Relaxed crystal structures

ReCoCu2AuGe (I4/mmm), relaxed in r2SCAN:
{"group": "I4/mmm", "cell": {"a": 2.825, "c": 40.925}, "sites": [["Re", "4e", 0, 0, 0.2297], ["Co", "4e", 0, 0, 0.0612], ["Cu", "4e", 0, 0, 0.1333], ["Cu", "4e", 0, 0, 0.4014], ["Au", "4e", 0, 0, 0.3223], ["Ge", "4e", 0, 0, 0.4697]]}

ReCoCu2AuGe (P4/nmm), relaxed in r2SCAN:
{"group": "P4/nmm", "origin": 2, "cell": {"a": 2.803, "c": 60.882}, "sites": [["Re", "2c", 0.25, 0.25, 0.0159], ["Re", "2c", 0.75, 0.75, 0.047], ["Re", "2c", 0.25, 0.25, 0.0781], ["Co", "2c", 0.75, 0.75, 0.1065], ["Ge", "2c", 0.25, 0.25, 0.1292], ["Co", "2c", 0.75, 0.75, 0.1542], ["Ge", "2c", 0.25, 0.25, 0.1787], ["Co", "2c", 0.75, 0.75, 0.2028], ["Ge", "2c", 0.25, 0.25, 0.2286], ["Cu", "2c", 0.75, 0.75, 0.2574], ["Au", "2c", 0.25, 0.25, 0.2885], ["Cu", "2c", 0.75, 0.75, 0.3187], ["Au", "2c", 0.25, 0.25, 0.3489], ["Cu", "2c", 0.75, 0.75, 0.3792], ["Au", "2c", 0.25, 0.25, 0.4094], ["Cu", "2c", 0.75, 0.75, 0.4395], ["Cu", "2c", 0.25, 0.25, 0.4639], ["Cu", "2c", 0.75, 0.75, 0.4879]]}

ReCoCu2AuGe (P21/m), relaxed in r2SCAN:
{"group": "P2_1/m", "cell": {"a": 4.686, "b": 5.462, "c": 25.766, "beta": 89.95}, "sites": [["Re", "2e", 0.1664, 0.25, 0.0427], ["Re", "2e", 0.167, 0.75, 0.0432], ["Re", "4f", 0.6673, 0.0007, 0.0428], ["Co", "2e", 0.8312, 0.25, 0.1231], ["Co", "2e", 0.8247, 0.75, 0.1222], ["Co", "4f", 0.3357, 0.0019, 0.1224], ["Ge", "2e", 0.1696, 0.25, 0.1999], ["Au", "2e", 0.1626, 0.75, 0.2061], ["Cu", "4f", 0.6603, 0.0042, 0.2025], ["Ge", "2e", 0.7962, 0.75, 0.2876], ["Au", "2e", 0.8505, 0.25, 0.2892], ["Cu", "4f", 0.351, 1.0089, 0.2877], ["Ge", "2e", 0.2022, 0.25, 0.3732], ["Au", "2e", 0.1543, 0.75, 0.3719], ["Cu", "4f", 0.6538, -0.005, 0.3729], ["Ge", "2e", 0.8037, 0.75, 0.4579], ["Au", "2e", 0.844, 0.25, 0.457], ["Cu", "4f", 0.3455, 1.0007, 0.4576]]}

ReCoCu2AuGe (P31m), relaxed in r2SCAN:
{"group": "P31m", "cell": {"a": 4.824, "c": 49.333}, "sites": [["Re", "3c", 0.3331, 0, 0], ["Re", "1a", 0, 0, 0.0417], ["Re", "2b", "1/3", "2/3", 0.0428], ["Re", "3c", 0.326, 0, 0.0892], ["Re", "1a", 0, 0, 0.1384], ["Re", "2b", "1/3", "2/3", 0.1307], ["Co", "3c", 0.4674, 0, 0.1735], ["Ge", "1a", 0, 0, 0.1902], ["Ge", "2b", "1/3", "2/3", 0.2134], ["Co", "3c", 0.5032, 0, 0.253], ["Ge", "1a", 0, 0, 0.2452], ["Ge", "2b", "1/3", "2/3", 0.292], ["Co", "3c", 0.4792, 0, 0.3312], ["Ge", "1a", 0, 0, 0.3309], ["Ge", "2b", "1/3", "2/3", 0.3705], ["Co", "3c", 0.4737, 0, 0.4097], ["Ge", "1a", 0, 0, 0.41], ["Ge", "2b", "1/3", "2/3", 0.449], ["Cu", "3c", 0.3192, 0, 0.4873], ["Cu", "1a", 0, 0, 0.5291], ["Au", "2b", "1/3", "2/3", 0.5305], ["Cu", "3c", 0.6915, 0, 0.5724], ["Cu", "1a", 0, 0, 0.6147], ["Au", "2b", "1/3", "2/3", 0.6146], ["Cu", "3c", 0.3109, 0, 0.657], ["Cu", "1a", 0, 0, 0.6992], ["Au", "2b", "1/3", "2/3", 0.6992], ["Cu", "3c", 0.6893, 0, 0.7415], ["Cu", "1a", 0, 0, 0.7838], ["Au", "2b", "1/3", "2/3", 0.7837], ["Cu", "3c", 0.3112, 0, 0.826], ["Cu", "1a", 0, 0, 0.868], ["Au", "2b", "1/3", "2/3", 0.8682], ["Cu", "3c", 0.6898, 0, 0.9106], ["Cu", "1a", 0, 0, 0.9544], ["Au", "2b", "1/3", "2/3", 0.9523]]}

ReCoCu2AuGe (Cm), relaxed in r2SCAN:
{"group": "Cm", "cell": {"a": 4.763, "b": 8.346, "c": 50.008, "beta": 90.01}, "sites": [["Re", "2a", 0.333, 0, 0], ["Re", "4b", 0.3299, 0.3335, -0.0002], ["Re", "2a", -0.003, 0, 0.0414], ["Re", "4b", -0.0032, 0.3332, 0.043], ["Re", "2a", 0.3243, 0, 0.0884], ["Re", "4b", 0.8358, 0.1629, 0.0884], ["Re", "2a", -0.0035, 0, 0.1376], ["Re", "4b", -0.0026, 0.3338, 0.1296], ["Co", "2a", 0.4661, 0, 0.1719], ["Co", "4b", 0.7653, 0.2334, 0.1721], ["Ge", "2a", -0.0024, 0, 0.1886], ["Ge", "4b", -0.0015, 0.3341, 0.2115], ["Co", "2a", 0.5029, 0, 0.2507], ["Co", "4b", 0.7466, 0.2517, 0.2512], ["Ge", "2a", -0.0014, 0, 0.2424], ["Ge", "4b", -0.001, 0.3348, 0.2899], ["Co", "2a", 0.5196, 0, 0.3287], ["Co", "4b", 0.7396, 0.2598, 0.3286], ["Ge", "2a", 0.0009, 0, 0.3283], ["Ge", "4b", -0.0006, 0.3344, 0.3676], ["Co", "2a", 0.5219, 0, 0.407], ["Co", "4b", 0.7359, 0.2624, 0.4061], ["Ge", "2a", -0.0011, 0, 0.4066], ["Ge", "4b", -0.0003, 0.3298, 0.4452], ["Au", "2a", 0.6822, 0, 0.4864], ["Cu", "4b", 0.6965, 0.3231, 0.4865], ["Au", "2a", 0.052, 0, 0.5284], ["Cu", "4b", 0.054, 0.3237, 0.5295], ["Au", "2a", 0.4058, 0, 0.5715], ["Cu", "4b", 0.4083, 0.3252, 0.5714], ["Au", "2a", 0.7661, 0, 0.6139], ["Cu", "4b", 0.7668, 0.3237, 0.6139], ["Au", "2a", 0.1267, 0, 0.6563], ["Cu", "4b", 0.1269, 0.3239, 0.6564], ["Au", "2a", 0.4867, 0, 0.6988], ["Cu", "4b", 0.4869, 0.3239, 0.6988], ["Au", "2a", 0.8469, 0, 0.7413], ["Cu", "4b", 0.847, 0.3242, 0.7413], ["Au", "2a", 0.2071, 0, 0.7838], ["Cu", "4b", 0.2077, 0.3239, 0.7838], ["Au", "2a", 0.5684, 0, 0.8262], ["Cu", "4b", 0.5689, 0.3238, 0.8263], ["Au", "2a", 0.9304, 0, 0.8687], ["Cu", "4b", 0.9308, 0.3246, 0.8688], ["Au", "2a", 0.2902, 0, 0.9113], ["Cu", "4b", 0.2911, 0.3221, 0.9111], ["Au", "2a", 0.6716, 0, 0.9529], ["Cu", "4b", 0.6614, 0.3295, 0.955]]}

ReCoCu2AuGe (C2/m), relaxed in r2SCAN:
{"group": "C2/m", "cell": {"a": 4.761, "b": 8.348, "c": 49.871, "beta": 89.82}, "sites": [["Re", "4i", 0.1593, 0, 0.0236], ["Re", "8j", 0.6699, 0.1633, 0.022], ["Re", "4i", 0.8305, 0, 0.072], ["Re", "8j", 0.8324, 0.3331, 0.0647], ["Co", "4i", 0.2948, 0, 0.1065], ["Co", "8j", 0.6021, 0.2311, 0.1069], ["Ge", "4i", 0.8303, 0, 0.1234], ["Ge", "8j", 0.8313, 0.3348, 0.1469], ["Co", "4i", 0.3414, 0, 0.1864], ["Co", "8j", 0.5731, 0.2568, 0.1856], ["Ge", "4i", 0.8291, 0, 0.1789], ["Ge", "8j", 0.8302, 0.3302, 0.2242], ["Au", "4i", 0.5164, 0, 0.2657], ["Cu", "8j", 0.5284, 0.3233, 0.2658], ["Au", "4i", 0.8857, 0, 0.3079], ["Cu", "8j", 0.8874, 0.3237, 0.3088], ["Au", "4i", 0.2404, 0, 0.351], ["Cu", "8j", 0.2423, 0.3249, 0.3509], ["Au", "4i", 0.6009, 0, 0.3936], ["Cu", "8j", 0.6008, 0.3237, 0.3936], ["Au", "4i", 0.961, 0, 0.4361], ["Cu", "8j", 0.9608, 0.3239, 0.4362], ["Au", "4i", 0.3201, 0, 0.4787], ["Cu", "8j", 0.3206, 0.3239, 0.4787]]}

ReCoCu2AuGe (P3m1), relaxed in r2SCAN:
{"group": "P3m1", "cell": {"a": 4.223, "c": 5.323}, "sites": [["Ge", "1a", 0, 0, 0.03], ["Co", "1b", "1/3", "2/3", 0.0413], ["Re", "1c", "2/3", "1/3", 0.2282], ["Cu", "1a", 0, 0, 0.5228], ["Au", "1b", "1/3", "2/3", 0.5307], ["Cu", "1c", "2/3", "1/3", 0.7364]]}

ReCoCu2AuGe (P1), relaxed in r2SCAN:
{"group": "P1", "cell": {"a": 4.79, "b": 4.8, "c": 49.881, "alpha": 89.93, "beta": 90.23, "gamma": 119.91}, "sites": [["Re", "1a", 0.333, 0, 0], ["Re", "1a", -0.0052, 0.3376, 0.0001], ["Re", "1a", 0.6556, 0.6603, 0.0001], ["Re", "1a", -0.0041, -0.0004, 0.0412], ["Re", "1a", 0.3294, 0.6668, 0.043], ["Re", "1a", 0.6629, 0.3332, 0.043], ["Re", "1a", 0.3239, 0.0004, 0.0886], ["Re", "1a", -0.0014, 0.3257, 0.0886], ["Re", "1a", 0.6729, 0.6747, 0.0886], ["Re", "1a", 0.0003, 0.0009, 0.1378], ["Re", "1a", 0.3334, 0.6676, 0.1298], ["Re", "1a", 0.6669, 0.3343, 0.1298], ["Co", "1a", 0.4707, 0.0015, 0.1722], ["Co", "1a", 0.0026, 0.4694, 0.1724], ["Co", "1a", 0.5347, 0.5335, 0.1724], ["Ge", "1a", 0.0033, 0.0016, 0.1889], ["Ge", "1a", 0.338, 0.6693, 0.2118], ["Ge", "1a", 0.6706, 0.3344, 0.2118], ["Co", "1a", 0.5094, 0.0023, 0.2511], ["Co", "1a", 0.0063, 0.5045, 0.2516], ["Co", "1a", 0.5043, 0.5003, 0.2516], ["Ge", "1a", 0.0061, 0.0023, 0.2428], ["Ge", "1a", 0.3421, 0.6717, 0.2904], ["Ge", "1a", 0.6731, 0.3336, 0.2904], ["Co", "1a", 0.4886, 0.0032, 0.3293], ["Co", "1a", 0.009, 0.4834, 0.3292], ["Co", "1a", 0.5287, 0.523, 0.3292], ["Ge", "1a", 0.0083, 0.0031, 0.3289], ["Ge", "1a", 0.345, 0.6718, 0.3682], ["Ge", "1a", 0.6775, 0.3357, 0.3682], ["Co", "1a", 0.4898, 0.0043, 0.4077], ["Co", "1a", 0.0137, 0.4791, 0.4069], ["Co", "1a", 0.5386, 0.5289, 0.4068], ["Ge", "1a", 0.014, 0.0038, 0.4073], ["Ge", "1a", 0.344, 0.6632, 0.446], ["Ge", "1a", 0.6842, 0.3456, 0.4461], ["Au", "1a", 0.3086, 0.9927, 0.4867], ["Cu", "1a", 0.9798, 0.3356, 0.4872], ["Cu", "1a", 0.665, 0.677, 0.4868], ["Au", "1a", 0.3307, 0.3726, 0.5297], ["Cu", "1a", 0.9781, 0.6709, 0.5297], ["Cu", "1a", 0.6545, 0.0241, 0.5296], ["Au", "1a", 0.9549, 0.9969, 0.5724], ["Cu", "1a", 0.6604, 0.3491, 0.5721], ["Cu", "1a", 0.3037, 0.671, 0.572], ["Au", "1a", 0.3361, 0.9965, 0.6146], ["Cu", "1a", 0.9842, 0.3499, 0.6147], ["Cu", "1a", 0.6606, 0.6691, 0.6148], ["Au", "1a", 0.3364, 0.3714, 0.6572], ["Cu", "1a", 0.9856, 0.6697, 0.6572], ["Cu", "1a", 0.6628, 0.0238, 0.6573], ["Au", "1a", 0.9627, 0.996, 0.6998], ["Cu", "1a", 0.6663, 0.3481, 0.6998], ["Cu", "1a", 0.3107, 0.6697, 0.6998], ["Au", "1a", 0.3417, 0.9965, 0.7423], ["Cu", "1a", 0.9908, 0.3483, 0.7423], ["Cu", "1a", 0.6679, 0.6702, 0.7423], ["Au", "1a", 0.3445, 0.373, 0.7848], ["Cu", "1a", 0.993, 0.6698, 0.7848], ["Cu", "1a", 0.6701, 0.0245, 0.7848], ["Au", "1a", 0.9708, 0.9972, 0.8273], ["Cu", "1a", 0.6742, 0.3494, 0.8273], ["Cu", "1a", 0.3185, 0.6704, 0.8274], ["Au", "1a", 0.3498, 0.9981, 0.8699], ["Cu", "1a", 0.9992, 0.3489, 0.8698], ["Cu", "1a", 0.6748, 0.67, 0.8698], ["Au", "1a", 0.3536, 0.3763, 0.9126], ["Cu", "1a", 0.9991, 0.6656, 0.9123], ["Cu", "1a", 0.6775, 0.0248, 0.9124], ["Au", "1a", 0.9832, 0.9894, 0.9544], ["Cu", "1a", 0.6656, 0.3317, 0.9557], ["Cu", "1a", 0.3241, 0.6742, 0.9558]]}

ReCoCu2AuGe (Pmma), relaxed in r2SCAN:
{"group": "Pmma", "cell": {"a": 3.925, "b": 3.924, "c": 64.076}, "sites": [["Re", "2e", 0.25, 0, 0.0153], ["Re", "2f", 0.75, 0.5, 0.0153], ["Re", "2e", 0.75, 0, 0.0449], ["Re", "2f", 0.25, 0.5, 0.045], ["Re", "2e", 0.25, 0, 0.0756], ["Re", "2f", 0.75, 0.5, 0.0753], ["Co", "2e", 0.75, 0, 0.1014], ["Co", "2f", 0.25, 0.5, 0.1014], ["Co", "2e", 0.25, 0, 0.1246], ["Co", "2f", 0.75, 0.5, 0.1237], ["Ge", "2e", 0.75, 0, 0.147], ["Ge", "2f", 0.25, 0.5, 0.147], ["Co", "2e", 0.25, 0, 0.1682], ["Ge", "2e", 0.75, 0, 0.1908], ["Ge", "2f", 0.25, 0.5, 0.1909], ["Co", "2f", 0.75, 0.5, 0.213], ["Ge", "2e", 0.75, 0, 0.2353], ["Ge", "2f", 0.25, 0.5, 0.2354], ["Cu", "2e", 0.25, 0, 0.2619], ["Cu", "2f", 0.75, 0.5, 0.2636], ["Au", "2e", 0.75, 0, 0.2928], ["Au", "2f", 0.25, 0.5, 0.2928], ["Cu", "2e", 0.25, 0, 0.3219], ["Cu", "2f", 0.75, 0.5, 0.322], ["Au", "2e", 0.75, 0, 0.3512], ["Au", "2f", 0.25, 0.5, 0.3511], ["Cu", "2e", 0.25, 0, 0.3804], ["Cu", "2f", 0.75, 0.5, 0.3805], ["Au", "2e", 0.75, 0, 0.4073], ["Cu", "2f", 0.25, 0.5, 0.4074], ["Cu", "2e", 0.25, 0, 0.4343], ["Cu", "2f", 0.75, 0.5, 0.4343], ["Au", "2e", 0.75, 0, 0.4613], ["Cu", "2f", 0.25, 0.5, 0.4614], ["Cu", "2e", 0.25, 0, 0.4881], ["Cu", "2f", 0.75, 0.5, 0.4882]]}

ReCoCu2AuGe (C2/m), relaxed in r2SCAN:
{"group": "C2/m", "cell": {"a": 55.329, "b": 2.796, "c": 6.392, "beta": 91.52}, "sites": [["Re", "4i", 0.2008, 0, 0.3128], ["Re", "4i", 0.2616, 0, 0.8439], ["Re", "4i", 0.2684, 0, 0.4317], ["Co", "4i", 0.2147, 0, 0.8713], ["Co", "4i", 0.3139, 0, 0.373], ["Co", "4i", 0.3404, 0, 0.7149], ["Cu", "4i", 0.0252, 0, 0.9761], ["Cu", "4i", 0.0744, 0, 0.4876], ["Cu", "4i", 0.086, 0, 0.1224], ["Cu", "4i", 0.3893, 0, 0.6038], ["Cu", "4i", 0.4499, 0, 0.7669], ["Cu", "4i", 0.4963, 0, 0.7698], ["Au", "4i", 0.0269, 0, 0.5334], ["Au", "4i", 0.1107, 0, 0.7612], ["Au", "4i", 0.4375, 0, 0.1732], ["Ge", "4i", 0.1307, 0, 0.1192], ["Ge", "4i", 0.1514, 0, 0.5819], ["Ge", "4i", 0.3171, 0, 0.0092]]}
